Relaxed structures: amorphous Zr47Hf31Si16Ti6 oxide

A learned potential made each cell by melting and quenching, and DFT then relaxed it at 0 K.

A cell of the glass, with its volume free (Hf10O66Si5Ti2Zr16), relaxed in r2SCAN+rVV10:
99
Lattice="10.6699 0 0 0 10.6699 0 0 0 10.6699" pbc="T T T"
O 3.033 3.891 0.323
Si 2.897 8.251 0.257
Zr 8.437 5.746 0.728
O 4.219 7.379 0.702
O 5.398 0.856 0.95
Zr 1.988 2.28 1.058
O 0.407 3.637 1.058
Si 8.345 10.214 1.104
Hf 4.257 5.261 1.242
O 6.246 5.699 1.281
O 9.47 8.999 1.333
O 6.907 9.599 1.429
O 1.957 8.697 1.483
Zr 6.075 7.87 1.596
O 10.179 6.317 1.685
O 0.53 1.029 1.866
Zr 9.42 2.579 1.923
O 8.133 4.183 2.048
O 8.45 0.777 2.142
O 3.235 0.817 2.229
O 7.846 7.006 2.337
Si 4.831 0.329 2.37
Hf 0.873 5.042 2.495
O 2.815 5.595 2.643
O 4.593 9.359 2.625
O 5.01 4.022 2.687
Zr 1.522 10.229 2.726
O 2.138 3.174 2.959
O 5.302 6.956 3.3
Zr 9.533 7.738 3.289
Zr 6.763 5.299 3.436
O 10.241 3.851 3.509
O 5.806 0.763 3.588
O 0.404 6.436 3.915
O 10.647 9.639 3.851
Zr 3.596 3.898 4.078
O 7.961 8.991 4.118
Ti 4.238 8.294 4.252
O 1.885 0.565 4.533
O 9.207 1.564 4.489
O 7.326 3.545 4.542
O 2.58 7.829 4.548
Zr 7.511 0.267 4.569
O 8.165 6.325 4.682
O 5.244 4.949 5.122
Zr 9.296 3.563 5.246
Hf 10.665 0.405 5.436
O 4.258 2.436 5.394
O 4.155 9.9 5.448
O 2.461 4.942 5.691
Zr 1.038 6.836 5.741
O 5.075 7.545 5.749
O 10.098 7.939 5.677
O 0.42 2.498 6.003
Hf 3.145 0.882 6.055
Zr 8.14 7.977 6.079
O 8.987 10.274 6.132
O 10.492 4.98 6.247
Zr 6.29 3.243 6.3
O 6.932 1.314 6.36
O 6.714 9.467 6.378
Zr 4.194 5.927 6.622
O 1.305 0.167 7.012
Ti 1.248 3.737 7.014
O 8.14 3.871 6.978
O 2.633 7.431 7.235
Zr 4.945 9.066 7.255
O 2.618 2.606 7.517
O 7.713 6.476 7.491
O 5.203 4.492 7.614
O 3.735 0.03 7.87
O 0.446 6.568 7.899
Hf 7.912 10.647 7.9
Hf 9.296 5.334 8.138
O 8.727 8.793 8.09
O 9.277 1.423 8.159
O 4.978 7.239 8.196
O 2.579 5.094 8.303
Si 1.939 6.607 8.507
O 10.6 3.664 8.555
O 5.399 2.21 8.825
O 6.117 9.988 8.76
Hf 1.843 0.099 8.949
Hf 3.855 3.482 9.099
Zr 6.365 6.096 9.14
Si 10 2.271 9.321
O 0.658 9.315 9.449
O 7.891 4.801 9.569
Hf 4.901 0.551 9.767
O 0.703 1.532 9.821
O 9.66 6.526 9.833
Hf 9.592 8.53 9.86
O 3.118 1.563 10.009
O 4.884 5.002 9.964
O 2.147 7.119 10.001
O 3.365 9.568 10.075
O 8.505 10.372 10.147
O 7.241 7.408 10.414
O 9.071 2.515 10.607

A cell of the glass, with its volume free (Hf10O66Si6Ti2Zr15), relaxed in r2SCAN+rVV10:
99
Lattice="10.9808 0 0 0 10.9808 0 0 0 10.9808" pbc="T T T"
Si 8.131 10.608 0.239
Hf 9.5 5.952 0.283
Hf 0.144 9.13 0.785
O 0.228 5.248 1.009
O 9.074 9.5 0.966
O 1.401 7.423 1.123
Hf 3.364 0.069 1.168
O 6.944 3.362 1.156
O 5.298 5.339 1.208
O 8.123 0.816 1.362
O 7.885 5.885 1.621
O 4.662 9.239 1.581
O 2.122 9.598 1.725
Si 6.668 4.796 1.836
Ti 6.755 1.791 2.011
O 5.048 1.03 2.07
Hf 3.232 7.844 2.077
O 9.894 7.371 2.402
O 1.783 1.007 2.54
O 2.888 5.907 2.614
O 10.87 9.978 2.699
O 1.684 3.712 2.807
Zr 0.654 6.122 2.813
O 7.097 9.206 2.838
Hf 9.02 9.304 3.181
O 4.394 3.528 3.253
Si 1.41 2.272 3.457
O 6.827 4.763 3.466
O 10.004 5.041 3.49
O 6.728 2.202 3.737
Hf 8.37 6.274 3.709
O 1.664 7.996 3.682
Zr 5.436 9.637 3.747
O 3.586 10.709 3.696
Ti 3.079 4.567 3.796
O 4.336 7.931 3.835
Zr 1.595 10.011 3.785
Hf 4.553 1.705 4.139
O 10.91 2.336 4.117
O 8.831 10.723 4.543
O 1.241 5.271 4.743
O 2.556 2.195 4.753
O 6.71 6.882 4.818
O 8.975 7.975 4.767
O 5.692 0.33 5.095
Zr 7.043 3.7 5.322
Zr 10.349 4.175 5.335
O 0.842 0.05 5.429
O 3.697 5.481 5.427
Zr 9.904 1.006 5.509
O 8.536 5.183 5.467
O 8.752 2.708 5.562
Hf 4.833 7.129 5.704
O 5.096 2.86 5.812
O 5.813 9.012 5.751
Hf 1.898 6.3 6.442
Zr 7.642 8.002 6.375
Zr 2.026 1.236 6.73
O 0.401 2.632 6.685
O 0.607 7.758 6.702
O 3.273 7.83 6.823
O 3.481 10.771 6.796
O 0 5.195 6.982
Zr 5.562 10.693 7.086
O 6.619 4.214 7.322
O 6.081 6.934 7.275
O 9.512 0.669 7.395
O 7.54 9.9 7.525
O 2.828 2.819 7.764
Zr 4.895 3.206 7.843
O 8.592 6.885 7.786
O 5.571 1.436 8.177
O 2.289 5.405 8.202
Hf 0.936 3.85 8.303
Zr 10.535 7.332 8.308
O 9.91 9.211 8.285
Si 8.922 10.464 8.287
Zr 2.831 9.333 8.426
O 1.654 0.184 8.525
O 4.912 9.292 8.488
Zr 7.01 5.797 8.773
O 1.586 7.922 9.266
O 5.173 4.799 9.506
O 0.022 5.404 9.489
O 0.554 2.349 9.573
O 8.691 0.072 9.775
Si 1.274 0.963 9.975
O 8.376 5.033 9.971
O 6.482 7.228 10.084
O 3.422 9.822 10.375
Zr 1.633 6.171 10.464
O 10.25 7.628 10.517
Zr 5.314 8.766 10.49
O 2.627 1.303 10.812
Si 4.398 5.407 10.833
O 0.452 10.773 10.76
O 2.944 4.7 10.851
O 6.615 10.164 10.927
O 3.884 7.02 10.965

A cell of the glass, with its volume free (Hf11O68Si5Ti2Zr16), relaxed in r2SCAN+rVV10:
102
Lattice="10.8547 0 0 0 10.8547 0 0 0 10.8547" pbc="T T T"
O 1.538 7.323 0.005
O 10.607 1.62 0.14
O 9.893 4.144 0.062
O 6.38 10.815 0.114
O 3.796 0.013 0.239
Si 3.091 6.904 0.268
Zr 1.993 9.591 0.579
Hf 0.947 3.2 0.686
O 6.795 8.091 0.712
O 4.926 2.956 0.764
O 6.566 4.993 0.83
Si 6.498 3.388 0.86
Zr 8.833 8.347 1.114
O 10.3 7.026 1.494
Hf 3.618 1.558 1.601
O 1.801 0.521 1.73
O 0.844 5.112 1.67
O 4.928 9.435 1.807
Hf 10.449 0.523 1.865
O 3.388 6.689 1.87
O 0.194 9.397 1.888
O 8.56 10.371 1.868
O 2.598 3.281 2.025
O 7.45 2.83 2.087
O 10.838 2.478 2.46
Zr 6.603 10.58 2.51
O 5.027 1.159 3.024
Zr 2.365 4.982 3.147
O 8.519 5.092 3.24
Hf 10.322 5.944 3.157
Zr 4.718 7.93 3.152
O 9.064 7.677 3.425
Si 7.816 3.672 3.471
O 6.576 8.91 3.565
O 10.443 0.298 3.847
O 5.996 6.543 3.915
O 6.315 3.707 4.145
O 0.653 4.475 4.123
O 0.839 7.191 4.058
Zr 10.546 9.08 4.063
O 7.233 0.551 4.349
O 3.435 6.39 4.297
O 3.507 9.088 4.262
O 8.774 2.817 4.437
Zr 10.797 2.42 4.507
O 3.497 3.878 4.574
O 1.843 1.391 4.775
Hf 5.84 1.846 4.986
Zr 7.603 7.53 5.022
Zr 5.053 5.301 5.227
O 8.911 9.328 5.249
O 1.064 9.291 5.533
Zr 2.701 10.513 5.467
O 4.186 1.064 5.724
Zr 2.336 7.454 5.733
Zr 8.258 0.069 6.148
Zr 2.995 2.71 6.142
O 6.891 5.638 6.081
O 9.912 1.286 6.153
O 6.469 8.714 6.216
O 0.959 3.048 6.366
O 5.28 3.471 6.435
O 9.124 7.09 6.373
O 4.32 6.734 6.621
O 1.561 6.023 6.731
O 6.565 1.048 6.772
O 3.222 9.109 6.94
O 9.728 4.568 7.043
O 2.208 0.926 7.419
Ti 0.327 1.312 7.477
Hf 6.913 4.182 7.52
Zr 5.064 8.421 7.511
Si 9.306 6.044 7.556
O 2.876 3.813 7.888
Hf 0.833 4.545 7.855
O 7.868 10.113 8.126
O 7.944 2.583 8.163
O 10.389 10.659 8.166
O 7.932 5.768 8.446
O 10.813 2.624 8.635
O 10.539 6.278 8.635
O 4.984 10.259 8.821
Hf 6.602 0.972 8.978
O 4.808 2.004 8.954
O 5.735 4.662 9.022
Si 9.171 10.236 9.143
Hf 3.292 0.591 9.206
O 5.792 7.846 9.307
Zr 3.872 3.846 9.642
O 1.649 10.337 9.758
O 8.558 0.68 9.908
Hf 9.161 2.606 9.88
O 1.37 4.587 9.926
Zr 6.838 6.303 10.189
O 9.548 9.146 10.237
O 3.827 5.733 10.349
O 2.627 2.259 10.449
O 7.162 2.644 10.444
O 8.726 6.685 10.64
Hf 10.745 6.022 10.671
O 3.661 8.391 10.743
Ti 5.423 9.3 10.75

A cell of the glass, with its volume free (Hf10O66Si5Ti2Zr16), relaxed in r2SCAN+rVV10:
99
Lattice="10.9524 0 0 0 10.9524 0 0 0 10.9524" pbc="T T T"
O 10.339 9.989 0.042
O 3.326 2.464 0.12
O 1.387 4.427 0.071
O 8.956 3.819 0.209
O 4.967 9.531 0.409
Si 7.982 4.916 0.897
O 6.545 4.196 0.979
O 6.768 0.723 1.114
O 10.589 7.436 1.098
O 1.989 9.27 1.168
O 8.099 9.264 1.179
O 1.176 1.09 1.28
O 4.334 7.466 1.468
O 9.234 0.803 1.746
O 3.856 4.313 1.717
O 3.964 0.591 1.886
O 1.784 6.538 1.89
Hf 2.745 2.259 2.134
Ti 3.508 6.052 2.23
Zr 4.056 9.452 2.27
O 8.428 5.318 2.39
Zr 0.824 8.264 2.593
Hf 7.411 10.528 2.568
Zr 10.808 1.267 2.915
O 0.978 3.087 2.926
O 5.735 9.785 3.231
O 2.531 8.929 3.676
O 10.943 10.074 3.67
Si 7.906 4.743 3.83
O 1.926 0.969 3.914
O 3.819 6.154 3.947
O 3.428 2.944 4.013
O 6.316 4.81 4.026
O 10.779 7.233 4.027
O 8.321 3.193 4.069
O 8.391 0.224 4.257
Hf 4.5 4.455 4.709
O 10.622 1.864 4.901
O 8.688 5.714 4.88
Hf 1.444 3.099 4.962
Si 10.24 6.139 5.052
O 8.142 8.499 5.094
Hf 1.796 10.297 5.054
O 0.054 4.687 5.232
Zr 9.607 9.792 5.306
Zr 8.432 1.887 5.564
O 5.506 7.989 5.636
O 2.648 4.671 5.767
Si 7.012 8.155 6.198
O 0.392 9.099 6.167
O 3.383 9.882 6.233
O 6.749 1.965 6.629
O 10.453 6.663 6.616
O 9.423 0.248 6.698
O 1.392 0.498 6.708
O 4.961 4.294 6.663
O 2.572 7.369 6.934
Ti 4.214 8.296 6.909
O 9.336 2.947 7.108
O 1.1 3.041 7.07
O 7.461 6.93 7.126
O 6.917 9.479 7.213
Zr 10.639 4.675 7.429
Zr 3.276 5.432 7.521
Zr 10.805 1.47 7.715
O 3.868 1.535 7.769
Hf 0.795 7.88 7.803
Hf 5.418 2.719 7.852
O 4.837 6.718 7.964
Hf 2.862 10.832 8.075
O 1.324 5.517 8.402
O 8.948 5.202 8.51
O 4.263 9.205 8.505
Hf 6.957 6.116 8.834
O 1.311 9.532 8.813
Si 7.106 9.51 8.819
O 6.677 4.122 8.871
O 3.656 4.054 9
O 10.761 3.357 9.112
O 1.233 1.192 9.27
Zr 8.64 3.33 9.284
O 8.679 9.466 9.279
O 9.192 1.347 9.355
O 10.656 7.339 9.478
O 6.596 8.108 9.514
Zr 1.856 3.166 9.613
O 6.606 10.821 9.605
O 5.627 2.258 9.911
O 2.639 7.184 10.033
O 3.222 10.894 10.094
Zr 4.539 7.853 10.24
O 5.318 5.958 10.313
Zr 8.55 0.169 10.822
Zr 4.927 4.017 10.831
Zr 1.041 6.346 10.798
Zr 9.171 8.08 10.813
Hf 1.279 10.567 10.778
Zr 4.929 0.622 10.935
O 8.028 6.259 10.852

A cell of the glass, with its volume free (Hf10O66Si6Ti2Zr15), relaxed in r2SCAN+rVV10:
99
Lattice="10.7111 0 0 0 10.7111 0 0 0 10.7111" pbc="T T T"
Ti 3.503 2.523 0.086
Zr 6.487 4.59 0.092
O 6.03 6.644 0.22
O 2.433 8.033 0.23
Zr 9.658 4.227 0.296
O 6.142 0.827 0.587
O 2.432 3.759 0.726
Hf 2.635 9.776 1.236
O 10.617 2.665 1.38
O 4.473 8.775 1.458
O 8.68 0.85 1.615
O 3.474 1.26 1.555
O 8.711 7.466 1.649
O 5.527 3.477 1.708
O 7.934 4.597 1.737
Si 7.109 0.448 1.871
O 10.411 5.258 1.902
O 0.592 10.447 1.997
O 7.058 9.6 2.203
Zr 1.38 4.199 2.4
O 2.062 5.983 2.763
O 2.247 8.64 2.977
O 6.473 1.401 3.056
Zr 10.252 1.377 3.051
Zr 4.489 2.346 3.069
Zr 9.031 6.279 3.124
Zr 5.648 8.473 3.113
Hf 7.261 3.38 3.194
O 4.438 6.794 3.405
Si 2.847 7.156 3.483
O 2.892 3.375 3.65
O 7.065 7.025 3.612
Ti 0.371 9.304 3.693
O 10.424 7.634 3.799
O 0.44 3.078 3.92
O 4.599 9.956 3.936
O 8.768 2.35 4.124
O 9.605 10.303 4.103
O 5.637 3.863 4.264
O 8.016 4.784 4.45
O 0.988 0.699 4.504
O 3.819 1.379 4.907
O 10.362 5.48 4.934
Zr 6.112 5.854 4.975
O 2.525 7.186 5.082
Hf 1.956 2.286 5.183
Si 4.348 10.608 5.374
Hf 9.683 3.659 5.506
O 5.481 8.004 5.498
O 0.699 9.008 5.546
Hf 0.559 6.968 5.863
O 5.757 0.164 6.181
Zr 10.209 10.52 6.304
O 1.004 3.653 6.365
O 7.457 6.578 6.411
O 4.677 5.681 6.503
O 3.431 9.815 6.464
O 8.485 9.713 6.606
O 10.06 1.832 6.838
Zr 3.767 7.627 6.831
O 2.004 1.289 7.025
Zr 6.934 8.503 6.974
O 4.904 2.627 7.141
O 8.733 4.142 7.145
O 7.43 1.89 7.17
Si 5.943 1.393 7.265
O 2.017 6.377 7.279
O 10.222 6.996 7.58
O 0.561 9.812 7.978
Hf 4.777 4.38 8.066
Hf 8.534 5.9 8.07
O 5.229 8.235 8.131
Hf 1.114 2.74 8.219
Hf 2.457 10.535 8.393
O 2.593 4.14 8.502
O 2.732 8.487 8.517
Zr 8.781 2.211 8.597
O 7.839 7.77 8.61
O 5.662 0.663 8.687
O 6.55 4.979 8.68
Si 2.248 5.707 8.758
O 10.34 3.903 9.117
O 3.805 6.14 9.13
O 10.697 1.49 9.368
O 2.643 1.708 9.435
Zr 0.785 8.185 9.454
O 8.435 0.486 9.577
O 1.084 6.153 9.746
O 4.876 3.502 9.964
O 4.013 10.177 10.1
Si 5.635 10.603 10.086
O 8.579 5.872 10.161
Zr 4.429 7.923 10.156
O 6.331 9.167 10.244
O 8 3.219 10.262
O 9.772 8.827 10.344
O 1.401 10.157 10.275
Zr 10.055 0.145 10.685
Hf 7.854 7.803 10.653

A cell of the glass, with its volume free (Hf11O68Si5Ti2Zr16), relaxed in r2SCAN+rVV10:
102
Lattice="10.8975 0 0 0 10.8975 0 0 0 10.8975" pbc="T T T"
O 0.997 10.396 0.063
Zr 6.097 10.428 0.297
Si 8.697 2.382 0.439
O 2.994 4.062 0.549
O 10.299 2.224 0.607
Hf 2.416 9.025 0.591
O 3.843 7.436 0.659
O 1.873 1.949 0.909
O 0.445 4.979 0.93
O 6.657 5.781 0.861
O 4.046 10.187 0.968
O 7.764 1.253 1.138
O 8.138 3.785 1.12
O 4.541 2.402 1.202
Hf 2.678 5.893 1.21
O 6.616 8.744 1.17
O 1.291 7.438 1.379
O 9.56 6.565 1.611
Zr 0.627 0.644 1.754
Hf 5.531 7.324 1.875
Zr 2.91 3.019 2.436
O 1.997 10.153 2.414
O 5.997 0.031 2.532
Zr 8.063 5.313 2.503
O 4.366 5.555 2.474
O 9.621 0.025 2.556
Ti 0.071 5.826 2.683
O 1.894 4.951 2.915
Hf 4.056 10.438 2.94
Hf 7.629 0.954 3.2
O 1.015 2.191 3.188
O 3.758 1.458 3.368
O 6.675 6.532 3.424
O 4.538 8.479 3.363
O 9.802 4.723 3.455
O 7.007 3.974 3.811
Si 9.825 10.126 3.987
O 10.184 8.602 4.084
O 8.859 2.229 4.348
O 3.545 3.768 4.348
Zr 5.342 5.116 4.286
O 0.773 6.47 4.319
O 8.269 10.352 4.505
O 0.092 0.141 4.711
O 6.352 1.275 4.948
Zr 10.846 2.392 4.885
Zr 2.175 5.257 5.2
O 2.049 8.788 5.175
O 3.82 10.577 5.191
Zr 4.253 1.897 5.265
O 4.038 6.346 5.328
Zr 4.057 8.442 5.43
O 2.206 1.707 5.633
Hf 0.166 7.801 5.742
Zr 7.429 3.074 5.82
O 5.36 3.587 5.797
O 0.94 3.887 5.861
Hf 1.715 10.626 6.018
O 5.939 8.843 6.242
Hf 7.251 10.508 6.322
O 9.444 6.959 6.445
O 6.741 5.355 6.501
O 8.208 1.358 6.81
O 0.03 1.678 6.792
O 1.472 6.555 6.787
O 8.941 3.871 6.987
O 0.372 9.384 7.012
O 4.021 1.913 7.384
O 3.127 4.595 7.399
O 3.552 8.353 7.449
O 8.54 9.638 7.484
Zr 1.913 2.572 7.577
O 5.859 0.064 7.719
Zr 8.513 5.819 7.678
Zr 5.252 4.581 7.759
O 6.338 2.73 7.885
O 1.901 0.36 7.976
Hf 9.474 2.13 8.184
Si 5.343 1.477 8.259
Zr 5.477 8.349 8.296
Hf 2.651 6.661 8.362
O 4.685 6.425 8.597
O 7.483 7.666 8.661
O 0.323 3.176 8.825
O 7.034 5.137 9.039
Si 8.408 9.006 8.986
Zr 0.507 10.074 8.955
O 10.009 0.513 9.162
O 9.755 5.743 9.334
O 2.764 2.69 9.545
O 1.679 8.238 9.623
O 9.866 8.55 9.612
O 8.229 2.759 9.826
O 4.999 9.356 9.804
O 5.013 1.415 9.858
O 7.613 10.054 9.913
O 5.09 3.952 9.955
O 1.734 5.735 9.957
Si 4.103 2.748 10.573
Hf 1.075 3.444 10.646
Ti 6.826 4.383 10.564
Zr 10.786 6.789 10.566
